Relaxed crystal structures

Ca7Ru3 (P63mc), relaxed in PBEsol:
{"group": "P6_3mc", "cell": {"a": 10.023, "c": 5.901}, "sites": [["Ca", "2b", "1/3", "2/3", 0], ["Ca", "6c", 0.1257, 0.8743, 0.2909], ["Ca", "6c", 0.461, 0.539, 0.5447], ["Ru", "6c", 0.1853, 0.8147, 0.8214]]}

Sr7Pt3 (P63mc), relaxed in PBEsol:
{"group": "P6_3mc", "cell": {"a": 10.556, "c": 6.896}, "sites": [["Sr", "2b", "1/3", "2/3", 0], ["Sr", "6c", 0.1253, 0.8747, 0.2223], ["Sr", "6c", 0.4597, 0.5403, 0.5441], ["Pt", "6c", 0.188, 0.812, 0.8046]]}

Cs3Bi2 (P63mc), relaxed in PBEsol:
{"group": "P6_3mc", "cell": {"a": 12.902, "c": 6.69}, "sites": [["Bi", "2b", "1/3", "2/3", 0], ["Cs", "6c", 0.1259, 0.8741, 0.3676], ["Cs", "6c", 0.4533, 0.5467, 0.4464], ["Bi", "6c", 0.2041, 0.7959, 0.8701]]}

K6MgBi3 (P63/mmc), relaxed in PBEsol:
{"group": "P6_3/mmc", "cell": {"a": 12.157, "c": 6.243}, "sites": [["K", "6h", 0.5447, 0.0894, 0.25], ["K", "6h", 0.8746, 0.7492, 0.25], ["Mg", "2c", "1/3", "2/3", 0.25], ["Bi", "6h", 0.1994, 0.3988, 0.25]]}
